Relaxed structures: amorphous Mo55B40Ir5

A learned potential made each cell by melting and quenching, and DFT then relaxed it at 0 K.

A cell of the glass, with its volume free (B39Ir5Mo54), relaxed in r2SCAN:
98
Lattice="10.5341 0 0 0 10.5341 0 0 0 10.5341" pbc="T T T"
Mo 10.467 10.466 0.02
B 5.77 6.749 0.219
Mo 3.455 2.347 0.281
Mo 1.041 7.884 0.384
Mo 9.361 6.136 0.45
Mo 7.916 0.979 0.607
Mo 3.836 5.352 0.686
Mo 6.171 8.791 0.808
Mo 8.007 3.623 0.88
B 10.12 4.172 0.989
Mo 8.78 8.684 1.15
Mo 2.312 10.346 1.396
Mo 5.204 0.881 1.6
Mo 0.718 2.43 1.62
B 4.236 9.321 1.589
B 2.634 3.795 1.906
Mo 5.25 3.589 2.112
Mo 6.758 5.948 2.079
B 0.185 9.45 2.1
B 9.398 0.173 2.204
Mo 1.137 5.531 2.229
B 6.925 2.07 2.265
Mo 3.351 7.364 2.293
B 10.323 7.542 2.366
B 7.342 8.043 2.793
B 8.703 6.978 2.853
Mo 7.074 10.246 3.017
Ir 3.203 2.046 3.072
B 7.292 3.586 3.098
Mo 9.219 4.792 3.082
Ir 8.793 1.959 3.33
B 1.348 3.043 3.598
Mo 1.502 8.469 3.612
Ir 4.144 9.992 3.615
Mo 0.702 0.754 3.702
Mo 5.402 7.64 3.723
Mo 3.514 4.878 3.826
Mo 9.201 9.075 3.936
B 1.849 6.342 4.192
Mo 6.027 1.739 4.372
B 3.348 6.981 4.583
B 10.353 2.593 4.741
Mo 6.002 4.469 4.713
Mo 10.097 6.751 4.815
B 3.853 1.099 4.89
Ir 0.876 4.581 4.878
B 4.268 2.83 5.025
Mo 7.428 6.62 5.125
B 3.739 8.567 5.153
Mo 2.166 2.434 5.645
B 0.308 8.678 5.645
Mo 2.1 10.163 5.642
Mo 8.051 0.585 5.705
Mo 8.631 3.842 5.681
Mo 6.043 9.349 5.744
B 10.071 10.183 5.786
Mo 4.8 6.743 6.264
Mo 1.968 7.39 6.356
B 2.163 4.511 6.641
Ir 10.361 1.545 6.821
B 6.545 4.937 6.831
B 9.07 5.932 6.801
Mo 8.815 8.362 6.764
B 3.849 9.053 6.803
Mo 4.316 4.038 6.926
Mo 4.262 1.001 7.031
B 6.626 7.808 7.206
B 6.441 0.361 7.308
B 1.882 0.874 7.341
Mo 6.584 2.625 7.286
B 7.479 6.391 7.379
Mo 0.107 4.408 7.48
B 8.754 2.625 7.69
Mo 0.49 9.447 7.837
B 3.604 7.783 8.049
Mo 2.176 2.792 8.338
Mo 2.575 5.805 8.429
Mo 8.389 0.253 8.523
Mo 5.397 9.12 8.468
B 4.419 2.529 8.64
Mo 8.093 4.707 8.574
Mo 10.439 6.746 8.577
B 0.747 0.977 8.743
Mo 5.385 6.01 8.713
B 1.938 7.99 8.746
Mo 2.709 10.343 9.109
B 7.763 2.441 9.261
B 3.799 4.124 9.299
Mo 7.581 7.563 9.326
B 9.471 8.713 9.323
Mo 5.794 0.93 9.46
Mo 10.028 2.655 9.587
Mo 5.85 3.629 10.012
B 1.524 1.473 10.252
Mo 3.68 7.893 10.285
Mo 1.491 4.406 10.355
B 7.135 5.596 10.416
B 4.383 10.02 10.532

A cell of the glass, with its volume free (B41Ir5Mo56), relaxed in r2SCAN:
102
Lattice="10.6777 0 0 0 10.6777 0 0 0 10.6777" pbc="T T T"
Ir 8.265 4.706 0.34
B 1.84 10.664 0.289
B 6.36 0.758 0.401
Mo 2.25 2.393 0.389
Mo 5.518 5.796 0.535
B 3.241 6.663 0.506
Mo 1.688 5.189 1.21
Mo 4.803 2.35 1.251
B 6.425 4.02 1.437
Mo 4.252 8.578 1.388
B 3.635 4.222 1.526
Mo 8.457 10.345 1.53
Mo 7.623 2.22 1.649
Ir 10.065 6.213 1.607
Mo 10.234 3.316 1.724
Mo 1.641 8.117 1.82
Mo 0.474 0.497 2.049
Ir 3.058 0.258 2.184
Mo 7.167 7.702 2.549
Mo 5.782 10.506 2.531
Mo 3.634 6.328 2.67
Mo 9.948 8.6 2.756
B 9.349 1.498 2.878
Mo 2.207 3.041 3.007
Mo 7.564 5.104 2.998
B 5.843 1.94 3.281
B 5.254 8.208 3.281
B 9.746 4.989 3.394
B 4.095 1.592 3.529
Mo 4.951 4.088 3.463
B 1.198 9.6 3.505
B 0.202 2.084 3.604
B 9.195 6.616 3.618
B 7.949 9.517 3.562
Mo 1.101 6.164 3.791
B 0.312 3.932 3.894
Mo 3.467 9.05 4.127
Mo 7.614 0.915 4.324
B 6.708 3.002 4.44
Mo 8.955 3.153 4.412
Mo 10.047 0.024 4.604
Mo 2.015 0.702 4.718
B 3.114 5.197 4.66
B 2.884 7.046 4.753
B 1.584 4.376 4.944
Ir 5.064 6.679 4.868
Mo 6.259 9.185 5.047
Mo 8.656 8.03 5.239
Mo 5.285 1.082 5.489
Mo 3.281 2.922 5.453
Mo 0.995 8.389 5.533
B 5.472 3.396 5.582
Mo 7.059 5.018 5.745
Mo 0.533 2.671 5.834
B 4.477 4.811 5.844
Mo 10.128 5.548 5.849
B 9.176 1.639 6.085
B 6.589 7.197 6.226
B 2.43 9.877 6.228
B 9.907 9.361 6.38
Mo 4.114 8.468 6.694
Mo 7.282 2.61 6.825
B 8.117 6.667 6.92
Mo 2.222 5.041 7.016
B 5.523 10.169 6.961
Mo 8.203 10.556 6.999
Mo 0.54 0.227 7.231
Mo 3.443 0.654 7.538
B 1.22 7.061 7.459
Mo 4.683 3.308 7.648
B 0.152 4.096 7.56
Mo 5.005 6.063 7.708
Mo 6.803 8.556 7.932
B 6.594 4.424 7.965
B 2.914 6.858 7.997
Mo 9.801 7.888 7.994
Ir 9.667 2.316 8.086
B 0.207 5.773 8.104
Mo 8.765 4.916 8.197
Mo 1.849 2.65 8.266
Mo 2.055 9.039 8.332
B 4.784 9.649 8.5
Mo 5.871 0.901 8.627
B 7.839 6.774 8.65
B 1.874 0.58 9.251
B 8.593 9.398 9.298
B 6.935 5.414 9.401
Mo 4.195 7.78 9.542
B 4.05 2.294 9.555
B 6.356 7.069 9.55
Mo 8.139 0.844 9.678
Mo 6.317 3.256 9.845
Mo 3.43 4.649 9.825
Mo 1.359 6.841 9.781
Mo 0.236 4.262 9.861
Mo 3.963 0.006 10.333
Mo 0.009 1.364 10.295
B 8.936 2.888 10.266
Mo 0.008 9.397 10.357
Mo 8.438 7.49 10.64
B 2.335 8.895 10.582
Mo 6.45 9.195 10.558

A cell of the glass, with its volume free (B39Ir5Mo54), relaxed in r2SCAN:
98
Lattice="10.5231 0 0 0 10.5231 0 0 0 10.5231" pbc="T T T"
B 2.38 10.456 0.02
B 4.348 7.945 0.056
Mo 0.777 8.414 0.149
B 10.306 10.489 0.11
Mo 2.843 6.182 0.231
Mo 7.197 10.494 0.154
Mo 4.743 0.837 0.36
B 0.633 6.061 0.586
Mo 9.426 2.016 0.813
Mo 4.534 3.851 0.812
B 7.987 6.571 0.861
B 5.36 9.051 0.944
Mo 9.391 4.728 1.404
B 1.153 10.415 1.399
Mo 3.058 9.002 1.492
Mo 1.604 3.923 1.558
Mo 7.038 2.797 1.687
Mo 2.89 1.296 1.996
Mo 9.656 7.303 2.009
Mo 4.768 6.777 2.093
B 7.795 0.719 2.199
Ir 7.048 8.471 2.168
Mo 9.595 9.871 2.239
B 0.671 1.64 2.268
B 4.955 2.193 2.39
B 3.407 4.995 2.464
B 1.03 8.67 2.465
Mo 1.659 6.431 2.649
B 10.404 3.172 2.657
B 3.413 3.28 2.843
Mo 7.309 5.802 2.797
Mo 4.981 9.901 3.109
Mo 5.304 4.255 3.504
B 7.843 3.694 3.601
B 7.586 10.104 3.633
Mo 9.26 1.682 3.683
Mo 1.397 10.506 3.795
Mo 6.598 1.601 4.043
Mo 10.102 4.92 4.026
B 3.583 5.895 4.02
Ir 3.138 8.13 4.028
Mo 1.469 2.79 4.232
Mo 8.226 7.812 4.384
Mo 4.05 1.815 4.471
Mo 0.302 8.04 4.552
Mo 5.577 7.095 4.671
B 9.776 10.066 4.711
B 3.869 9.829 5.23
B 8.221 0.276 5.349
B 5.878 3.227 5.411
Mo 7.283 5.154 5.379
Mo 1.845 6.08 5.523
Mo 6.171 9.667 5.571
B 2.151 8.985 5.713
Mo 4.113 4.498 5.944
B 9.376 4.134 5.969
B 0.619 9.787 6.036
Mo 10.304 1.34 6.076
Ir 2.437 0.717 6.215
Mo 7.88 2.511 6.206
Mo 9.571 6.329 6.407
B 7.225 7.441 6.408
Mo 0.997 3.89 6.706
Mo 3.954 7.748 6.697
Mo 9.006 8.958 6.746
Mo 5.273 1.534 6.871
B 3.143 2.683 6.952
B 4.144 9.935 7.044
B 6.209 3.78 7.09
Ir 1.085 7.955 7.365
Mo 7.826 0.461 7.749
Mo 5.833 5.973 7.694
B 0.669 5.889 7.826
B 1.323 1.907 7.851
Mo 8.266 4.676 7.877
Mo 6.168 8.966 8.039
B 7.849 7.256 8.067
Mo 2.934 5.613 8.211
Mo 0.491 10.402 8.45
Ir 9.732 2.408 8.514
B 2.358 3.159 8.512
Mo 3.39 0.853 8.71
Mo 4.612 3.464 8.713
B 5.787 0.668 8.908
B 4.487 7.173 9.019
Mo 3.015 8.844 9.02
Mo 7.08 2.501 9.219
B 1.191 6.695 9.312
B 9.116 0.687 9.547
Mo 0.62 4.422 9.512
Mo 8.907 8.929 9.468
Mo 9.391 6.437 9.645
B 4.863 5.563 9.735
B 8.874 3.891 9.942
B 2.727 3.874 10.035
Mo 6.482 7.566 10.135
Mo 1.33 1.806 10.273
Mo 6.887 4.914 10.403

A cell of the glass, with its volume free (B41Ir5Mo56), relaxed in r2SCAN:
102
Lattice="10.6411 0 0 0 10.6411 0 0 0 10.6411" pbc="T T T"
Mo 1.772 2.269 0.135
Mo 1.679 7.473 0.11
Mo 9.406 1.39 0.222
Mo 8.489 4.09 0.215
Mo 4.643 6.943 0.248
B 7.161 0.422 0.463
B 0.356 3.949 0.714
Mo 5.855 4.529 0.655
Mo 4.598 1.727 0.901
Mo 6.626 8.774 1.002
Mo 3.895 9.601 1.043
B 3.628 3.726 1.234
Mo 8.372 6.465 1.221
Mo 10.159 8.612 1.536
B 0.352 2.054 1.845
Mo 0.228 5.871 1.785
B 1.779 9.16 1.777
B 6.04 0.119 1.901
B 10.552 0.319 1.853
Mo 7.104 2.245 1.905
Mo 2.182 0.749 2.316
B 7.373 4.563 2.389
Mo 3.367 6.1 2.405
B 4.722 8.017 2.352
Mo 8.356 10.634 2.522
Mo 9.503 3.557 2.554
B 1.422 7.64 2.56
Mo 1.794 3.729 2.668
Mo 6.218 6.485 2.847
Mo 5.039 3.773 3.036
Mo 4.494 0.997 3.444
B 10.424 7.38 3.505
Mo 8.361 8.207 3.526
B 8.535 1.895 3.747
Mo 3.045 8.931 3.676
Mo 0.369 9.574 3.731
B 7.584 3.434 3.76
Mo 5.95 9.39 3.849
Mo 0.122 1.52 4.011
B 2.511 2.186 4.06
B 0.118 4.592 4.062
Mo 8.789 5.758 4.107
B 4.582 7.449 4.065
B 4.695 5.683 4.325
B 3.248 4.642 4.393
Mo 1.549 6.316 4.461
Mo 6.632 1.69 4.878
Mo 6.419 4.561 5.267
B 4.29 10.149 5.268
Mo 8.671 10.617 5.291
Mo 9.168 3.396 5.423
Mo 2.368 0.563 5.496
Ir 4.184 2.861 5.469
B 7.678 8.72 5.471
B 1.533 8.94 5.482
Mo 1.471 3.637 5.589
Mo 6.268 7.094 5.63
B 10.478 5.422 5.717
Mo 10.186 7.891 5.833
B 0.292 10.227 5.837
Mo 3.535 8.057 6.161
Mo 3.851 5.477 6.445
B 8.14 1.807 6.61
Mo 6.083 9.93 6.59
Mo 10.495 1.46 6.878
B 2.789 2.441 7.019
Mo 8.529 5.613 7.062
B 1.513 8.368 7.075
B 3.883 10.257 7.067
B 4.254 1.399 7.19
B 10.444 4.413 7.157
Mo 6.281 2.951 7.298
B 9.842 9.86 7.286
B 6.328 5.475 7.4
Mo 1.428 6.165 7.499
Ir 8.12 8.363 7.533
Mo 5.357 7.678 8.06
Mo 7.945 0.434 8.223
Mo 2.24 0.702 8.251
Mo 8.978 3.053 8.342
Mo 1.355 3.458 8.353
B 3.014 4.839 8.44
Ir 0.074 8.352 8.64
B 10.173 0.014 8.847
B 7.185 4.428 8.855
B 3.318 6.551 8.911
Mo 5.15 0.137 8.968
Ir 5.009 5.104 8.95
Mo 3.028 8.845 8.977
Mo 3.995 2.687 9.135
B 0.27 1.593 9.162
B 6.761 9.098 9.158
Mo 10.259 5.44 9.378
Mo 7.425 6.633 9.463
Ir 6.734 2.206 9.894
B 10.45 3.157 9.949
B 5.176 8.824 9.943
Mo 8.736 9.385 10.213
B 3.174 0.529 10.261
B 9.943 7.327 10.416
Mo 1.053 10.255 10.529
Mo 2.402 5.026 10.553

A cell of the glass, with its volume free (B39Ir5Mo54), relaxed in r2SCAN:
98
Lattice="10.5354 0 0 0 10.5354 0 0 0 10.5354" pbc="T T T"
B 3.136 0.584 0.307
Mo 6.253 8.983 0.254
B 5.867 3.05 0.434
B 2.672 8.713 0.385
Mo 7.122 1.139 0.466
Mo 0.833 10.383 0.509
B 9.061 0.11 0.821
Mo 9.445 8.399 0.833
Ir 1.992 2.292 0.923
B 2.707 4.306 0.903
B 4.657 10.44 0.944
Mo 9.584 2.568 0.995
Mo 0.579 4.726 1.522
Mo 4.753 4.906 1.48
B 8.802 4.758 1.579
Mo 7.224 6.562 1.742
Mo 4.265 7.668 1.727
Mo 4.556 1.968 1.835
Mo 1.358 7.728 1.893
B 2.677 5.787 2.027
B 9.766 0.378 2.296
Mo 2.804 10.095 2.338
B 6.225 8.344 2.387
Mo 6.998 3.617 2.465
B 6.608 1.126 2.669
Mo 7.875 9.657 2.717
B 0.647 9.909 2.783
Mo 9.728 6.513 2.893
Mo 0.747 1.742 3.133
B 9.946 8.699 3.12
Mo 2.469 3.831 3.249
B 5.928 5.481 3.345
B 1.429 5.938 3.296
Mo 5.204 10.039 3.299
B 4.827 3.893 3.496
Ir 8.412 1.703 3.594
Mo 9.979 3.9 3.823
B 3.529 8.249 3.791
Mo 3.748 5.994 4.158
B 1.598 10.485 4.189
Ir 3.219 1.356 4.389
Mo 7.995 5.474 4.461
Mo 6.101 7.621 4.501
Mo 1.22 8.239 4.456
Mo 5.77 1.987 4.59
B 3.178 9.664 4.704
Mo 9.934 10.404 4.664
Mo 8.735 7.996 4.936
B 3.826 3.413 4.999
B 9.861 2.182 5.225
Mo 5.702 4.608 5.421
Mo 1.062 5.654 5.41
Mo 7.276 10.461 5.374
Mo 1.537 2.97 5.795
Mo 7.822 2.973 5.979
B 4.977 6.57 6.138
Mo 3.206 7.801 6.238
Mo 4.813 10.214 6.278
B 10.393 9.132 6.361
Mo 1.75 10.391 6.373
B 6.222 1.379 6.824
B 7.378 8.429 6.839
B 8.792 9.482 6.755
Mo 9.719 4.36 6.881
Mo 4.127 2.293 6.979
B 1.119 8.273 6.991
Mo 9.893 1.038 7.169
Mo 6.918 6.054 7.206
Mo 9.49 7.087 7.153
Mo 3.681 5.147 7.345
B 1.406 4.553 7.376
B 3.345 0.341 7.749
B 0.598 2.908 7.817
Mo 5.38 8.238 7.872
B 2.441 3.272 7.955
B 7.57 4.109 8.024
Ir 1.396 6.522 8.122
B 5.68 4.42 8.236
Mo 7.349 10.401 8.233
B 3.537 7.112 8.474
B 8.659 5.364 8.598
Ir 6.353 2.442 8.686
Mo 2.492 9.068 8.741
Mo 10.275 9.287 8.669
Mo 1.845 1.335 8.883
Mo 9.095 2.735 8.977
Mo 7.881 7.658 9.176
Mo 4.75 0.42 9.348
B 9.379 0.66 9.649
Mo 1.135 4.076 9.602
Mo 3.979 3.46 9.719
Mo 5.322 6.303 9.744
B 4.169 8.329 9.994
B 8.335 9.76 10.052
Mo 7.256 4.647 10.26
Mo 9.879 6.19 10.298
B 1.01 8.154 10.251
Mo 2.659 6.314 10.388

A cell of the glass, with its volume free (B41Ir5Mo56), relaxed in r2SCAN:
102
Lattice="10.6763 0 0 0 10.6763 0 0 0 10.6763" pbc="T T T"
B 6.196 5.84 0.019
Mo 6.495 8.419 0.075
B 9.842 0.866 0.241
Mo 10.585 3.027 0.47
Mo 4.326 4.435 0.539
B 4.613 6.763 0.485
Mo 9.264 7.77 0.565
B 7.171 10.627 0.667
Mo 2.645 2.034 0.805
Mo 7.779 4.277 0.79
B 7.552 6.514 0.814
B 1.995 4.332 0.894
Mo 1.216 8.19 1.257
B 5.58 10.264 1.275
B 4.088 0.455 1.49
Mo 3.932 8.704 1.459
Mo 0.188 5.583 1.559
B 0.53 1.246 1.716
Mo 6.029 1.988 1.741
Mo 9.914 10.043 1.918
Mo 8.763 1.78 2.084
B 9.461 3.964 2.337
Mo 5.906 6.249 2.29
Mo 2.953 6.102 2.397
B 5.369 4.026 2.463
B 10.13 7.927 2.573
Mo 2.133 10.628 2.604
Mo 8.545 6.387 2.819
Mo 7.11 9.772 2.813
Mo 3.482 3.028 3.076
B 2.399 8.247 3.206
Mo 0.828 2.969 3.346
Mo 7.35 4.051 3.427
B 0.662 9.01 3.406
Mo 4.963 0.184 3.502
B 7.173 1.345 3.649
B 6.977 7.769 3.571
B 8.698 0.335 3.76
B 9.856 4.844 3.758
Mo 0.756 6.769 3.897
Mo 4.686 8.034 4.031
B 2.179 4.758 4.082
Mo 0.102 0.482 4.446
Mo 4.599 5.039 4.352
Mo 9.14 8.688 4.427
Mo 8.928 2.626 4.863
Mo 2.846 1.124 5.033
Mo 5.657 2.447 4.973
B 9.336 6.256 4.996
Ir 6.947 6.328 5.111
B 6.804 8.64 5.063
Mo 1.944 9.072 5.299
B 4.038 9.759 5.291
Mo 7.425 0.143 5.634
B 0.83 2.316 5.568
B 7.137 3.984 5.638
Mo 0.209 4.585 5.635
B 4.942 0.463 5.687
Mo 2.743 6.319 5.67
Mo 2.728 3.562 6.016
Ir 10.64 7.303 6.441
B 9.3 1.297 6.567
Mo 5.169 8.075 6.602
Mo 5.377 4.711 6.814
Ir 10.121 9.969 6.819
Mo 8.546 5.165 6.855
Mo 8.145 8.199 6.945
B 5.871 0.909 6.983
B 9.697 3.15 7.054
B 0.755 3.134 7.268
Mo 1.607 1.034 7.429
Mo 7.429 2.465 7.352
B 6.669 6.536 7.397
B 1.414 9.408 7.358
Mo 3.847 10.348 7.428
Mo 4.386 2.332 7.552
B 8.433 0.334 7.798
Mo 2.594 7.563 7.834
B 3.031 5.287 7.971
Mo 0.713 5.468 8.132
Ir 6.608 10.073 8.281
B 6.525 7.953 8.507
Mo 10.122 1.594 8.713
B 4.1 4.196 8.824
B 2.213 9.697 8.822
Mo 5.027 6.271 8.925
Mo 0.247 8.295 9.02
Mo 2.039 3.423 9.094
Ir 8.94 3.924 9.124
B 3.047 1.303 9.219
Mo 8.013 6.423 9.247
Mo 4.34 8.709 9.379
Mo 6.203 3.651 9.451
Mo 8.918 9.815 9.698
B 4.09 2.685 9.782
Mo 7.804 1.576 10.008
Mo 5.09 0.719 10.125
B 0.025 6.449 10.184
B 2.324 8.734 10.204
B 0.744 4.875 10.265
Mo 2.457 6.415 10.319
Mo 1.175 0.126 10.412
